Relaxed point defects in HgBa3Te3 (P4/nmm)

Each is one defect in a periodic cell, named by the atoms that it adds and removes. Nearby atoms may have rearranged, and its site needn't be the most stable one. Unless it was free, the lattice is the bulk crystal's, which may come from another functional.

One Te vacancy (Ba30Hg10Te29, net moment 0.1 μB), relaxed in r2SCAN+rVV10:
69
Lattice="9.8685 -4.9343 0 4.9343 9.8685 0 0 0 23.2179" pbc="T T T"
Hg 7.41 2.428 0.035
Hg 4.895 4.926 0.035
Hg 9.908 4.943 0.035
Hg 7.393 7.44 0.035
Hg 4.934 0 0.065
Hg 12.336 2.467 0.065
Ba 9.869 -2.467 2.722
Ba 4.943 -2.472 2.861
Te 2.468 0.002 2.887
Te 7.4 -0.002 2.887
Te 12.334 0.001 2.887
Ba 4.926 2.472 2.861
Ba 9.863 2.459 2.861
Te 7.401 4.934 2.892
Te 12.338 4.933 2.887
Ba 4.939 7.41 2.861
Te 4.931 -2.464 6.344
Te 9.869 -2.467 6.291
Ba 2.461 0.005 6.35
Ba 7.407 -0.005 6.35
Ba 12.331 -0.006 6.35
Te 4.937 2.464 6.344
Te 9.871 2.47 6.344
Ba 12.341 4.94 6.35
Te 4.931 7.398 6.344
Ba 7.401 4.934 6.357
Ba 4.933 -2.466 9.842
Ba 9.869 -2.467 9.818
Ba 4.936 2.466 9.842
Ba 9.87 2.469 9.842
Ba 4.933 7.4 9.842
Te 2.464 0.002 9.874
Te 7.405 -0.002 9.874
Te 2.465 4.931 9.874
Te 7.401 4.934 9.872
Te 12.337 4.938 9.874
Te 4.937 -2.464 13.348
Te 4.932 2.464 13.348
Te 9.872 2.465 13.348
Te 4.931 7.404 13.348
Te 9.869 -2.467 13.357
Ba 2.47 -0.006 13.371
Ba 7.398 0.006 13.371
Ba 2.473 4.937 13.371
Ba 7.401 4.934 13.369
Ba 12.33 4.931 13.371
Ba 9.869 -2.467 16.773
Ba 4.942 2.468 16.841
Ba 9.868 2.475 16.841
Ba 4.935 7.394 16.841
Ba 9.861 7.401 16.841
Te 2.444 0.023 16.935
Te 7.424 -0.023 16.935
Te 12.313 -0.023 16.935
Te 7.401 4.934 16.889
Te 12.359 4.957 16.935
Te 9.847 2.427 20.245
Te 4.895 2.488 20.245
Te 4.955 7.441 20.245
Te 9.908 7.38 20.245
Ba 7.401 4.934 20.433
Ba 2.56 -0.08 20.46
Ba 7.308 0.08 20.46
Ba 12.256 4.841 20.46
Ba 2.547 5.028 20.46
Hg 7.338 -2.462 23.12
Hg 9.873 0.064 23.12
Hg 2.531 2.462 23.12
Hg 4.929 9.805 23.12
